Relaxed structures: amorphous SiO2/HfO2 with an oxide layer of 75% La and 25% Gd

Each slab has the added oxide between SiO2 below and HfO2 above. Learned potentials melted, quenched and relaxed it. DFT then relaxed only its middle, for up to 12 steps.

A slab (Gd2Hf24La6O108Si24), relaxed in r2SCAN:
164
Lattice="10.5 0 0 0 10.5 0 0 0 30" pbc="T T F"
O 2.996 5.014 5.295
O 5.246 6.572 5.635
O 5.366 3.873 5.696
Si 4.455 5.193 5.998
O 7.318 8.254 6.23
O 0.257 4.085 6.259
O 7.016 1.911 6.434
Si 1.819 4.564 6.362
O 10.146 8.079 6.584
Si 5.887 7.631 6.72
O 3.101 0.407 6.816
O 2.465 3.141 6.883
Si 5.922 2.995 6.956
O 1.563 6.036 7.026
O 4.772 8.794 6.973
Si 8.675 8.676 7.068
O 8.685 10.321 7.117
O 2.119 8.527 7.402
Si 8.118 1.306 7.468
Si 0.922 7.451 7.465
Si 3.418 9.474 7.549
Si 3.167 1.871 7.564
O 9.255 2.443 7.579
O 4.739 2.2 7.712
Si 10.026 3.853 7.713
O 4.248 5.209 7.656
O 6.521 4.073 8.047
O 9.201 5.213 8.113
O 6.17 6.789 8.094
O 8.483 7.932 8.493
Si 5.619 5.339 8.566
O 7.323 1.287 8.883
O 0.644 3.569 8.866
O 2.486 1.594 9.019
Si 9.276 6.598 9.012
O 0.328 7.123 8.958
O 3.622 9.763 9.152
Si 1.336 2.429 9.79
O 5.532 5.313 10.154
Si 7.138 0.588 10.376
O 0.242 1.434 10.367
O 4.799 7.829 10.374
Si 4.424 9.388 10.467
O 8.84 6.331 10.559
O 5.702 10.353 10.556
O 8.379 10.165 10.733
O 2.103 3.179 11.026
Si 4.826 6.404 11.129
O 3.303 5.803 11.217
O 7.11 1.678 11.693
O 0.647 6.166 11.725
O 3.406 9.553 11.745
Si 9.567 6.42 12.003
La 9.897 0.531 12.103
Si 2.142 5.979 12.304
O 5.613 6.611 12.495
Si 2.068 3.077 12.621
O 9.538 7.951 12.653
O 8.859 5.479 13.125
O 2.649 7.292 13.117
Si 2.756 8.907 13.061
O 0.787 2.304 13.189
O 3.439 2.422 13.217
O 1.951 4.623 13.219
O 1.161 9.375 13.178
Si 7.189 1.593 13.315
O 7.248 0.011 13.82
O 8.531 2.291 13.854
Si 10.496 8.415 13.893
O 5.899 2.213 14.139
Gd 6.845 6.154 14.08
O 4.637 4.607 14.235
Si 4.464 3.005 14.303
O 3.55 9.399 14.37
La 10.213 3.841 14.741
O 9.614 9.599 14.655
O 0.53 7.302 14.852
O 7.401 8.097 15.047
Si 7.951 9.595 14.99
O 4.087 2.802 15.909
O 1.98 4.596 16.077
O 6.034 5.573 16.15
Hf 4.089 5.114 16.198
Hf 3.487 8.928 16.238
O 0.747 2.051 16.272
O 9.54 5.455 16.354
O 3.408 6.956 16.383
O 8.029 10.457 16.375
La 6.284 1.607 16.779
O 1.685 9.26 16.8
Gd 10.399 0.149 16.903
La 0.936 6.616 16.988
O 4.543 10.415 16.99
Hf 2.112 3.023 17.378
O 8.034 2.985 17.379
La 7.683 5.941 17.633
O 3.676 4.385 18.09
O 2.792 1.469 18.523
O 0.589 3.893 18.498
O 10.108 1.144 18.816
O 4.664 8.485 18.772
Hf 9.179 2.92 18.944
O 7.466 7.941 18.898
O 5.828 1.074 19.013
O 10.468 8.019 18.956
Hf 4.126 10.416 18.997
O 6.041 5.055 19.235
O 8.88 4.875 19.595
O 2.106 6.277 19.92
O 2.433 9.669 19.97
Hf 4.004 4.758 20.086
O 7.705 2.66 20.331
Hf 5.887 8.092 20.275
O 2.332 3.655 20.447
Hf 0.684 4.792 20.376
Hf 8.846 8.165 20.37
La 1.369 1.291 20.451
Hf 1.332 8.129 20.473
O 7.514 9.722 20.685
Hf 6.698 0.995 20.783
Hf 7.149 4.711 20.793
O 5.024 10.058 20.945
O 10.288 3.043 20.995
O 5.151 3.295 21.02
O 4.753 6.497 20.988
O 7.398 6.727 21.033
O 10.346 9.626 21.008
O 10.282 6.636 21.067
O 3.401 1.267 22.611
O 8.652 1.267 22.6
O 3.402 4.746 22.609
O 8.652 4.745 22.601
O 3.414 8.256 22.606
O 8.665 8.256 22.596
O 0.682 1.258 22.806
O 5.929 1.258 22.805
O 0.682 4.751 22.807
O 5.931 4.751 22.805
O 0.692 8.254 22.797
O 5.94 8.255 22.794
Hf 4.813 3.005 23.097
Hf 10.065 3.004 23.09
Hf 4.826 6.504 23.087
Hf 10.078 6.502 23.083
Hf 4.825 10.005 23.089
Hf 10.078 10.005 23.081
Hf 2.155 1.255 24.197
Hf 7.408 1.256 24.189
Hf 2.157 4.751 24.196
Hf 7.408 4.751 24.189
Hf 2.163 8.253 24.19
Hf 7.415 8.254 24.181
O 1.008 3.004 24.619
O 3.451 3.006 24.578
O 6.26 3.006 24.618
O 8.702 3.006 24.569
O 1.018 6.507 24.614
O 3.459 6.503 24.56
O 6.27 6.509 24.61
O 8.71 6.503 24.552
O 1.018 10.001 24.613
O 3.459 10.007 24.561
O 6.271 10.002 24.611
O 8.71 10.007 24.55

A slab (Gd2Hf24La6O108Si24), relaxed in r2SCAN:
164
Lattice="10.5 0 0 0 10.5 0 0 0 30" pbc="T T F"
O 10.183 8.895 5.372
O 0.717 1.18 5.595
O 9.416 6.224 5.643
O 10.373 3.712 5.721
O 7.665 4.291 5.993
O 4.187 0.811 6.09
O 5.076 3.48 6.135
Si 9.2 7.764 6.138
Si 0.645 10.102 6.067
O 7.568 8.087 6.192
O 2.205 9.547 6.223
O 2.51 2.918 6.272
Si 9.216 4.729 6.297
Si 0.905 2.618 6.398
O 4.89 8.663 6.545
Si 3.995 2.358 6.664
Si 6.223 4.49 6.741
O 5.842 6.102 6.702
Si 3.746 9.859 6.764
Si 6.169 7.696 7.001
O 10.27 10.38 7.401
O 9.73 7.758 7.673
O 9.373 4.705 7.927
O 0.59 2.769 8.018
O 4.166 2.169 8.284
O 6.368 3.982 8.269
Si 9.988 9.17 8.414
O 3.679 10.112 8.384
O 6.127 0.39 8.566
O 6.428 7.874 8.624
Si 10.389 3.931 8.94
Si 4.596 0.791 9.047
O 0.977 9.071 9.035
O 8.571 9.499 9.091
O 0.987 4.973 9.544
Si 7.393 0 9.566
Si 5.907 4.268 9.766
O 8.221 1.304 10.021
O 6.583 5.669 10.005
Si 6.623 7.246 10.131
O 9.529 3.42 10.195
O 4.338 4.207 10.157
O 4.471 0.97 10.646
O 1.964 7.264 10.624
Si 1.33 8.765 10.584
O 6.745 3.299 10.775
Si 8.269 2.661 10.881
Si 1.322 5.811 10.895
O 8.062 7.416 10.911
O 6.731 9.838 10.888
O 2.192 2.532 11.019
O 5.359 7.538 11.111
O 10.298 8.662 11.19
Si 3.263 3.676 11.288
O 1.995 9.936 11.384
O 10.393 6.068 11.707
Si 9.433 7.436 11.748
O 2.412 4.987 11.779
Si 4.417 1.321 12.242
La 0.802 1.222 12.281
O 8.506 2.624 12.443
O 4.332 2.997 12.408
Si 6.796 10.077 12.5
Si 5.477 7.334 12.728
O 5.933 0.958 12.814
O 8.334 10.189 12.95
O 6.478 6.138 13.138
O 3.345 0.686 13.245
O 5.987 8.837 13.202
O 9.342 7.667 13.348
La 6.699 3.888 13.418
O 4.055 7.046 13.462
O 0.595 2.573 14.111
Hf 9.136 9.318 14.586
O 8.554 4.484 14.72
O 0.371 10.381 14.734
La 10.451 5.988 14.822
Si 3.808 6.434 15.005
O 2.201 6.166 15.08
La 3.301 9.916 15.227
O 7.308 9.696 15.348
O 4.635 5.047 15.352
Hf 0.594 1.723 15.771
O 9.123 7.696 15.803
O 2.586 1.77 15.948
O 6.574 2.584 15.914
O 4.404 7.7 15.906
O 8.944 1.414 16.259
Hf 8.496 3.459 16.336
La 6.919 7.507 16.587
Hf 6.979 0.62 16.672
La 4.305 3.067 16.683
O 0.032 3.714 16.705
O 4.933 0.33 16.847
O 1.887 9.898 17.203
O 7.767 4.927 17.394
O 1.09 7.251 17.432
O 7.605 9.501 17.84
Si 1.261 8.688 18.103
Gd 1.066 5.217 18.317
O 7.077 1.292 18.703
O 3.363 2.188 18.716
O 6.709 6.932 18.84
Gd 3.835 10.459 18.805
O 10.077 1.296 18.886
O 10.375 8.975 19.018
O 3.085 5.693 19.068
O 9.671 6.017 19.096
Hf 8.709 10.381 19.236
Hf 7.67 5.183 19.347
O 2.432 8.696 19.276
O 6.052 3.962 19.587
O 4.869 8.93 20.029
O 1.185 3.728 20.094
O 8.527 3.552 20.211
Hf 3.219 7.156 20.311
Hf 6.662 2.316 20.387
Hf 9.882 7.458 20.423
Hf 10.165 2.428 20.452
Hf 2.862 2.685 20.521
Hf 6.446 7.911 20.535
O 8.292 8.886 20.531
O 4.797 1.475 20.858
O 1.27 6.713 20.899
O 8.411 1.097 20.964
O 1.51 1.311 20.95
O 8.17 6.397 21.017
O 4.992 6.484 21.032
O 3.105 2.42 22.589
O 6.604 2.418 22.59
O 10.11 2.422 22.591
O 3.103 7.67 22.588
O 6.608 7.666 22.585
O 10.115 7.672 22.588
O 3.101 5.142 22.786
O 6.604 5.14 22.782
O 10.105 5.143 22.782
O 3.106 10.393 22.789
O 6.605 10.39 22.783
O 10.107 10.393 22.788
Hf 1.356 1.008 23.075
Hf 4.854 1.006 23.074
Hf 8.354 1.005 23.075
Hf 1.354 6.259 23.072
Hf 4.852 6.255 23.068
Hf 8.353 6.255 23.07
Hf 3.101 3.67 24.174
Hf 6.601 3.668 24.174
Hf 10.104 3.672 24.175
Hf 3.105 8.919 24.174
Hf 6.605 8.916 24.172
Hf 10.108 8.921 24.176
O 1.355 2.378 24.547
O 4.853 2.373 24.547
O 8.35 2.373 24.546
O 1.355 7.626 24.548
O 4.856 7.621 24.541
O 8.355 7.623 24.541
O 1.35 4.82 24.601
O 4.853 4.814 24.596
O 8.353 4.816 24.597
O 1.357 10.068 24.605
O 4.857 10.063 24.599
O 8.353 10.065 24.6

A slab (Gd2Hf24La6O108Si24), relaxed in r2SCAN:
164
Lattice="10.5 0 0 0 10.5 0 0 0 30" pbc="T T F"
O 1.71 0.561 5.464
O 2.025 3.406 5.591
O 9.518 6.581 5.844
O 8.828 3.955 5.903
O 2.77 6.049 5.854
O 10.242 9.147 5.938
O 4.935 7.755 5.967
O 2.35 8.626 5.972
Si 1.447 2 6.185
O 10.325 1.927 6.308
Si 1.227 9.735 6.307
O 7.623 1.511 6.412
Si 3.375 7.465 6.422
O 7.717 8.217 6.518
Si 2.111 4.739 6.568
Si 9.323 7.994 6.626
Si 8.882 2.516 6.68
Si 9.522 5.212 6.686
Si 6.15 8.318 6.938
O 5.924 9.937 7.031
O 0.576 4.932 7.066
Si 6.875 0.625 7.579
O 2.175 1.933 7.642
O 3.033 4.495 7.863
O 1.116 10.161 7.897
O 3.365 7.484 8.048
O 8.635 5.38 8.054
O 9.944 7.774 8.132
O 8.842 2.826 8.277
O 5.944 7.46 8.318
O 8.086 10.448 8.424
O 5.98 1.523 8.571
Si 1.67 0.915 8.794
Si 8.258 4.146 9.029
Si 4.543 7.228 9.137
O 6.67 3.954 9.252
Si 3.325 4.461 9.409
O 3.023 0.288 9.53
Si 5.81 2.656 9.712
O 4.25 3.175 9.722
Si 9.768 8.003 9.697
O 4.221 5.77 9.837
O 0.857 1.739 9.938
Si 8.496 9.963 9.938
O 8.175 8.327 10.005
O 10.16 9.603 10.033
O 4.303 8.425 10.191
O 2.045 4.175 10.4
O 8.903 4.362 10.465
O 0.083 6.911 10.531
Si 3.631 9.841 10.751
Si 1.341 2.815 11.094
O 8.222 0.364 11.203
O 6.009 2.396 11.279
O 4.798 10.452 11.722
O 2.378 9.617 11.758
O 10.499 3.071 11.963
Si 9.235 4.117 12.029
O 2.439 2.232 12.106
Si 0.041 6.869 12.181
La 4.285 3.605 12.34
La 0.192 10.261 12.484
O 9.767 5.523 12.621
O 9.85 8.203 12.696
O 1.536 6.756 12.812
O 7.99 3.644 12.924
La 6.869 0.795 13.095
Gd 3.731 10.116 13.731
O 4.69 1.98 13.903
O 3.687 7.684 13.977
O 8.94 0.151 14.138
Si 2.071 7.616 14.11
O 1.638 9.221 14.208
O 5.415 4.398 14.409
O 5.735 9.877 14.685
O 7.712 6.332 14.761
Hf 7.713 4.383 14.868
O 9.603 3.861 15.047
Si 5.313 2.914 15.115
O 6.855 2.508 15.329
O 1.445 7.049 15.493
La 5.337 7.059 15.516
Si 9.295 10.36 15.707
O 3.11 0.536 15.803
O 1.897 2.938 15.894
Gd 9.758 6.581 15.927
O 9.801 8.844 16.031
O 0.042 0.868 16.105
O 4.47 2.603 16.458
Hf 0.02 2.976 16.483
Si 2.961 1.961 16.557
O 8.038 0.195 16.696
O 4.031 8.634 16.784
La 1.71 9.29 16.78
O 8.099 5.11 16.947
O 4.729 5.433 16.878
La 5.42 10.411 16.996
O 0.419 4.86 17.167
O 2.699 1.603 18.121
O 9.607 2.288 18.241
O 6.429 1.775 18.422
O 9.796 7.036 18.354
O 6.277 7.021 18.475
Hf 8.177 0.722 18.64
Hf 4.704 5.566 18.757
Hf 8 5.813 18.763
O 2.762 6.385 18.782
Hf 0.867 5.579 18.913
O 6.868 9.715 18.943
O 1.339 8.9 19.15
O 4.208 3.76 19.499
O 6.572 4.624 19.473
O 9.441 10.068 19.612
O 1.38 3.848 19.694
O 9.496 4.769 19.709
O 4.342 9.198 19.707
Hf 2.797 2.376 19.979
Hf 6.058 2.773 20.027
Hf 6.111 8.303 20.038
Hf 9.957 8.286 20.016
Hf 10.011 2.884 20.114
Hf 2.854 8 20.074
O 8.085 7.259 20.447
O 8.079 1.936 20.482
O 4.538 1.545 20.636
O 1.02 1.569 20.617
O 4.613 6.794 20.582
O 0.962 6.877 20.622
O 2.798 2.879 22.205
O 6.299 2.887 22.21
O 9.792 2.883 22.199
O 2.807 8.128 22.2
O 6.314 8.135 22.204
O 9.797 8.129 22.195
O 2.805 0.352 22.392
O 6.304 0.356 22.399
O 9.8 0.356 22.389
O 2.804 5.601 22.401
O 6.303 5.607 22.407
O 9.802 5.601 22.396
Hf 1.051 1.468 22.678
Hf 4.554 1.471 22.691
Hf 8.051 1.475 22.684
Hf 1.053 6.714 22.682
Hf 4.554 6.719 22.689
Hf 8.056 6.722 22.686
Hf 2.799 4.13 23.792
Hf 6.301 4.137 23.797
Hf 9.799 4.131 23.788
Hf 2.805 9.382 23.783
Hf 6.309 9.384 23.789
Hf 9.803 9.383 23.779
O 1.053 8.086 24.148
O 1.054 0.028 24.203
O 4.554 0.028 24.213
O 8.056 0.034 24.21
O 1.044 2.834 24.153
O 4.546 2.837 24.166
O 8.052 2.841 24.162
O 1.05 5.277 24.216
O 4.548 5.28 24.221
O 8.053 5.285 24.217
O 4.559 8.087 24.159
O 8.063 8.091 24.161

A slab (Gd2Hf24La6O108Si24), relaxed in r2SCAN:
164
Lattice="10.5 0 0 0 10.5 0 0 0 30" pbc="T T F"
O 8.546 9.016 5.413
O 9.991 1.163 5.61
O 8.214 6.169 5.643
O 1.482 3.083 6.038
O 9.409 3.753 6.055
O 6.736 4.058 6.239
Si 7.879 7.685 6.176
Si 9.007 10.452 6.164
O 2.165 5.665 6.322
O 6.249 7.796 6.332
O 7.59 0.715 6.381
Si 10.462 2.546 6.399
Si 8.198 4.75 6.485
O 3.49 7.952 6.625
O 4.088 3.887 6.659
Si 2.477 4.132 6.806
O 5.176 10.099 6.848
Si 4.969 8.501 7.07
Si 2.273 7.023 7.22
Si 5.566 3.624 7.287
O 0.841 7.789 7.269
Si 6.334 0.602 7.4
O 9.816 9.944 7.489
O 5.664 2.043 7.6
O 8.616 7.689 7.614
O 10.492 2.224 7.982
Si 10.016 8.405 7.99
O 8.33 4.993 8.102
O 2.137 4.033 8.391
O 5.89 4.426 8.686
O 2.608 6.528 8.745
O 4.992 8.235 8.658
O 6.987 0.029 8.765
Si 1.2 2.868 9.071
O 2.308 1.694 9.242
Si 7.31 4.896 9.366
O 9.929 8.509 9.59
O 4.219 0.007 9.691
Gd 10.269 0.287 10.027
Si 4.718 9.01 10.03
O 1.668 9.862 10.067
Si 2.77 0.488 10.223
O 7.887 3.677 10.279
O 6.822 6.096 10.334
Si 2.95 6.73 10.322
Si 6.946 0.131 10.408
O 0.397 3.006 10.422
O 4.093 5.652 10.77
O 3.659 8.123 10.812
O 6.404 1.563 10.937
O 6.08 9.299 10.881
O 8.386 10.293 10.964
O 1.594 6.596 11.129
Si 5.572 5.613 11.421
Si 7.013 2.978 11.475
O 5.77 4.01 11.718
La 8.307 7.866 11.694
O 2.923 0.907 11.801
O 9.697 5.777 11.897
O 0.182 0.794 12.253
Si 0.527 6.6 12.342
O 5.933 6.607 12.602
O 7.961 2.81 12.756
La 10.318 3.502 12.763
O 10.464 8.04 12.807
Si 1.672 0.882 12.909
O 1.27 5.625 13.46
O 7.893 9.296 13.494
O 1.806 2.373 13.557
O 1.807 10.2 13.995
O 6.202 1.012 14.161
La 4.18 2.383 14.2
Gd 10.11 9.731 14.402
O 5.964 3.85 14.563
Si 7.164 10.257 14.592
Hf 7.54 2.664 14.863
O 9.441 3.218 15.014
Si 1.94 5.846 14.97
La 5.878 6.587 14.954
O 2.89 7.13 14.99
O 8.397 0.676 15.198
O 2.9 4.476 15.243
O 8.067 6.192 15.164
O 6.561 9.181 15.66
O 3.831 0.868 15.814
O 0.696 5.688 15.976
O 10.107 8.232 15.988
La 2.676 9.238 16.191
O 0.358 0.141 16.524
Hf 9.383 6.385 16.545
O 7.231 3.084 16.921
O 4.615 3.354 16.941
Si 3.084 4.133 16.868
O 6.017 5.617 17.021
La 10.303 2.335 17.117
O 4.743 8.092 17.196
O 2.14 2.938 17.348
Si 6.079 4.07 17.435
O 3.274 5.494 17.611
Hf 4.124 1.39 17.739
Hf 6.571 9.125 17.694
O 8.418 7.84 17.835
Hf 10.11 9.232 17.84
O 5.667 0.272 18.008
O 1.435 8.234 18.002
O 9.381 5.122 18.156
O 8.326 10.421 18.21
O 2.702 0.203 18.279
Hf 4.73 6.614 18.524
O 5.801 4.377 19.06
O 6.305 7.717 19.213
O 0.062 0.273 19.396
O 9.508 2.62 19.415
O 4.38 2.062 19.637
O 10.071 8.171 19.69
O 3.362 6.715 19.867
Hf 1.519 7.449 19.855
Hf 8.657 0.774 19.999
Hf 9.614 4.538 20.048
Hf 8.216 7.611 20.02
Hf 1.913 0.538 20.065
O 0.685 5.654 20.356
O 7.167 2.215 20.634
Hf 5.434 3.234 20.606
O 8.009 5.696 20.617
O 2.024 2.305 20.733
O 2.183 9.171 20.692
O 7.807 9.46 20.659
O 3.802 0.507 22.255
O 9.054 0.509 22.264
O 3.801 4.011 22.257
O 9.051 4.012 22.264
O 3.803 7.51 22.256
O 9.054 7.508 22.263
O 1.274 0.514 22.455
O 6.526 0.516 22.455
O 1.273 4.014 22.452
O 6.525 4.016 22.455
O 1.275 7.513 22.454
O 6.527 7.516 22.457
Hf 2.389 2.265 22.74
Hf 7.641 2.265 22.747
Hf 2.389 5.764 22.74
Hf 7.641 5.765 22.749
Hf 2.39 9.264 22.741
Hf 7.642 9.265 22.748
Hf 5.053 0.513 23.84
Hf 10.306 0.514 23.847
Hf 5.054 4.014 23.841
Hf 10.306 4.013 23.846
Hf 5.054 7.514 23.842
Hf 10.306 7.513 23.846
O 3.759 2.262 24.211
O 9.01 2.265 24.22
O 3.761 5.765 24.212
O 9.011 5.766 24.222
O 3.76 9.262 24.213
O 9.012 9.261 24.221
O 0.952 2.265 24.268
O 6.2 2.264 24.268
O 0.954 5.763 24.267
O 6.2 5.764 24.269
O 0.952 9.265 24.267
O 6.2 9.266 24.268

A slab (Gd2Hf24La6O108Si24), relaxed in r2SCAN:
164
Lattice="10.5 0 0 0 10.5 0 0 0 30" pbc="T T F"
O 1.194 2.421 5.488
O 9.444 0.815 5.848
O 3.773 2.955 5.913
O 1.853 4.984 5.871
O 1.628 7.661 5.966
O 5.391 8.342 6.122
O 7.312 9.922 6.147
Si 2.246 3.444 6.206
O 3.962 6.274 6.192
O 5.031 0.62 6.262
Si 0.433 1.247 6.31
O 1.341 10.381 6.267
O 9.752 8.802 6.436
Si 2.404 6.354 6.561
O 6.418 5.698 6.693
Si 0.856 8.887 6.704
Si 5.823 9.786 6.736
Si 8.786 10.09 6.699
Si 4.861 2.137 6.82
O 6.269 3.005 6.832
Si 5.295 6.881 6.836
Si 6.443 4.4 7.685
O 0.125 1.775 7.813
O 2.088 3.343 7.805
O 2.34 6.485 8.19
O 1.108 8.76 8.302
O 8.699 10.322 8.315
O 4.353 1.982 8.371
O 5.27 7.155 8.437
O 5.719 9.681 8.364
O 5.158 4.375 8.681
O 7.704 4.504 8.716
Si 0.986 2.712 8.793
Si 1.553 7.498 9.203
Si 5.941 8.342 9.293
O 0.121 3.906 9.44
Si 4.754 3.061 9.543
O 7.52 8.308 9.613
Si 8.954 4.004 9.684
Si 8.353 9.722 9.786
O 1.648 1.789 9.93
O 8.576 2.516 10.137
O 0.417 6.704 10.066
O 2.584 8.014 10.32
O 5.945 2.437 10.434
O 7.427 0.272 10.616
O 3.661 3.635 10.564
O 5.065 8.674 10.616
O 9.672 9.401 10.641
Si 7.356 1.847 10.99
O 9.136 4.989 10.976
Si 3.578 8.883 11.244
Si 0.131 5.663 11.282
O 3.041 10.462 11.259
Si 1.889 1.108 11.378
O 1.389 4.588 11.413
Si 2.733 3.82 11.859
O 0.461 0.69 12
Si 10.188 9.742 12.158
O 2.416 2.303 12.378
O 7.562 2.241 12.534
O 0.717 8.695 12.712
O 10.461 5.989 12.846
O 3.612 8.409 12.774
O 3.34 4.669 13.08
O 8.907 9.928 13.13
O 5.469 6.016 13.521
La 9.473 3.802 13.582
O 7.499 7.681 13.638
La 1.798 7.141 13.888
O 7.789 4.991 14.132
Si 7.934 9.155 14.193
Si 4.383 5.111 14.305
Si 6.882 6.325 14.296
O 6.607 10.104 14.33
Gd 4.075 9.838 14.495
La 6.548 1.928 14.678
O 5.015 3.817 15.049
O 3.421 5.901 15.341
O 2.245 9.04 15.396
O 0.65 0.756 15.506
O 8.633 2.642 15.461
O 8.801 8.881 15.565
O 4.391 1.195 15.673
O 0.494 3.932 15.797
O 6.508 6.478 15.86
O 0.642 7.223 15.997
Hf 0.32 9.409 16.194
O 4.872 9.122 16.307
Hf 10.249 2.056 16.625
O 8.869 5.862 16.846
La 3.324 3.491 16.965
Hf 0.259 5.566 16.951
La 7.259 4.269 17.161
O 9.353 0.27 17.286
O 6.634 1.688 17.267
Hf 5.041 0.348 17.402
La 3.388 7.692 17.399
Gd 7.515 7.689 17.392
O 2.17 5.435 17.872
O 1.142 2.333 18.088
O 5.138 4.584 18.055
O 0.958 9.123 18.05
O 6.74 9.726 18.279
O 4.125 1.864 18.417
O 5.54 7.408 18.39
O 9.049 2.631 18.522
Hf 7.996 0.825 18.615
O 4.034 9.671 18.798
O 10.422 5.571 19.014
O 7.554 5.711 19.092
O 9.037 8.091 19.38
Hf 5.345 5.774 19.739
Hf 0.2 2.119 19.842
O 3.572 6.793 19.791
Hf 1.98 5.568 19.87
Hf 5.53 9.099 19.88
Hf 0.188 9.274 19.881
O 9.342 0.396 19.997
Hf 4.79 2.64 20.114
O 3.59 4.179 20.136
Hf 9.058 6.312 20.166
O 6.167 0.602 20.345
O 1.261 0.479 20.454
O 1.027 3.835 20.537
O 6.26 3.885 20.47
O 0.986 7.428 20.498
O 6.434 7.421 20.611
O 5.049 2.209 22.096
O 10.299 2.21 22.095
O 5.048 5.712 22.095
O 10.298 5.712 22.093
O 5.048 9.21 22.094
O 10.298 9.212 22.093
O 2.327 2.203 22.291
O 7.576 2.204 22.292
O 2.326 5.702 22.29
O 7.577 5.702 22.293
O 2.326 9.203 22.29
O 7.576 9.203 22.29
Hf 1.213 0.453 22.579
Hf 6.463 0.453 22.578
Hf 1.214 3.953 22.579
Hf 6.464 3.955 22.58
Hf 1.214 7.453 22.577
Hf 6.464 7.453 22.579
Hf 3.799 2.202 23.681
Hf 9.05 2.204 23.68
Hf 3.799 5.702 23.68
Hf 9.05 5.703 23.679
Hf 3.799 9.202 23.679
Hf 9.049 9.203 23.679
O 10.345 3.958 24.049
O 10.345 7.458 24.05
O 2.654 0.452 24.105
O 5.095 0.455 24.051
O 7.904 0.453 24.103
O 10.345 0.458 24.052
O 2.653 3.952 24.105
O 5.094 3.957 24.052
O 7.904 3.953 24.107
O 2.654 7.452 24.103
O 5.095 7.458 24.052
O 7.905 7.453 24.104

A slab (Gd2Hf24La6O108Si24), relaxed in r2SCAN:
164
Lattice="10.5 0 0 0 10.5 0 0 0 29" pbc="T T F"
O 4.05 3.231 5.032
O 6.595 4.036 5.105
O 1.349 4.02 5.285
O 7.47 6.649 5.296
O 6.12 1.372 5.442
O 3.249 5.728 5.515
O 5.039 7.69 5.451
Si 5.555 2.891 5.617
O 9.084 4.483 5.704
O 6.96 9.418 5.652
Si 2.902 4.169 5.765
Si 7.578 5.099 5.869
Si 6.583 7.89 5.932
O 8.576 0.774 6.124
Si 0.034 3.964 6.269
Si 3.808 7.034 6.279
Si 7.029 0.372 6.378
O 2.605 8.134 6.389
O 0.534 10.145 6.621
O 0.008 2.388 6.657
Si 9.966 0.881 6.934
O 5.448 2.96 7.224
Si 1.488 8.949 7.275
O 2.979 3.756 7.356
O 6.995 5.216 7.405
O 0.316 5.029 7.461
O 6.71 7.757 7.556
O 4.504 6.445 7.653
O 0.514 7.755 7.831
O 6.599 0.377 8.003
Si 6.077 6.374 8.123
Si 4.164 3.02 8.181
O 2.411 9.719 8.361
O 9.461 0.794 8.463
Si 0.559 6.25 8.472
O 3.743 1.508 8.589
Si 7.908 0.533 9.113
O 2.007 5.861 9.222
Si 2.936 0.359 9.367
O 4.526 3.86 9.521
O 6.003 6.119 9.7
O 10.255 6.083 9.906
O 7.968 9.665 9.985
O 7.625 1.821 10.061
O 1.58 0.829 10.157
Si 5.375 4.849 10.488
O 3.946 10.29 10.492
Si 1.155 5.465 10.572
O 0.932 3.885 10.881
O 6.628 4.058 11.099
Si 7.514 2.739 11.408
O 10.114 9.84 11.41
Si 0.926 0.245 11.521
O 3.75 7.926 11.478
Si 8.545 9.294 11.476
O 4.372 5.341 11.683
O 9.043 3.17 11.882
O 1.818 6.189 11.862
O 8.58 7.711 11.862
Si 3.64 9.494 11.87
Si 0.15 3.172 12.115
Si 3.419 6.548 12.254
O 2.078 9.888 12.306
O 0.463 1.573 12.358
O 7.736 10.045 12.64
O 6.842 2.04 12.668
O 4.577 9.913 13.082
O 0.666 3.9 13.442
Si 8.435 7.382 13.496
O 3.369 6.748 13.822
O 6.899 7.643 13.933
Gd 8.814 1.041 13.989
O 9.026 5.94 13.953
La 5.153 2.805 14.126
O 9.488 8.418 14.238
La 0.869 6.917 14.364
Hf 6.047 9.374 14.372
O 2.517 2.48 14.832
Si 1.367 3.613 14.949
O 5.815 4.662 15.064
O 7.679 2.442 15.23
O 7.556 10.256 15.318
O 5.189 0.87 15.414
O 1.873 5.096 15.378
O 10.37 0.627 15.536
O 0.019 3.341 15.822
La 2.548 0.017 15.922
La 8.063 4.721 15.935
O 5.08 8.524 15.864
La 4.104 5.806 16.111
O 1.186 8.309 16.166
Gd 9.412 9.15 16.424
Hf 6.744 1.315 16.663
O 8.993 6.686 17.163
Hf 10.255 2.018 17.323
O 6.359 3.117 17.409
O 3.448 4.051 17.448
O 8.587 0.802 17.453
O 1.301 0.759 17.684
O 7.6 8.794 17.689
Hf 5.579 8.736 17.824
O 3.737 10.149 17.825
O 8.892 3.507 18
O 3.565 7.156 18.003
O 6.17 0.204 18.417
O 6.149 6.825 18.445
La 1.171 7.191 18.523
O 0.932 3.41 18.727
O 10.034 9.226 18.78
Hf 8.156 7.014 18.979
Hf 3.032 3.581 19.232
Hf 8.216 0.007 19.313
Hf 6.346 3.44 19.339
Hf 0.939 0.075 19.515
O 9.923 1.368 19.522
O 4.712 2.229 19.466
O 10.009 5.902 19.467
Hf 4.274 0.271 19.608
Hf 9.76 3.975 19.672
O 4.901 4.783 19.671
Hf 4.393 6.691 19.725
O 4.888 8.766 19.773
O 7.621 5.067 19.908
O 2.399 1.49 20
O 7.407 1.822 20.041
O 2.455 5.474 19.954
O 2.032 8.918 19.992
O 7.668 8.711 20.086
O 3.586 0.023 21.617
O 8.834 0.024 21.61
O 3.583 3.519 21.618
O 8.832 3.521 21.613
O 3.581 7.018 21.611
O 8.83 7.019 21.606
O 1.056 0.022 21.811
O 6.303 0.019 21.808
O 1.053 3.52 21.812
O 6.302 3.518 21.81
O 1.049 7.02 21.801
O 6.301 7.019 21.8
Hf 2.17 1.772 22.102
Hf 7.418 1.769 22.095
Hf 2.167 5.272 22.096
Hf 7.417 5.27 22.089
Hf 2.167 8.769 22.093
Hf 7.417 8.769 22.087
Hf 4.831 0.017 23.202
Hf 10.08 0.019 23.198
Hf 4.83 3.518 23.203
Hf 10.078 3.52 23.201
Hf 4.83 7.017 23.196
Hf 10.078 7.02 23.193
O 0.723 1.77 23.625
O 3.532 1.772 23.581
O 5.975 1.766 23.622
O 8.781 1.772 23.573
O 0.722 5.273 23.619
O 3.531 5.273 23.573
O 5.975 5.271 23.617
O 8.78 5.275 23.569
O 0.724 8.767 23.618
O 3.533 8.768 23.568
O 5.976 8.765 23.618
O 8.782 8.771 23.563
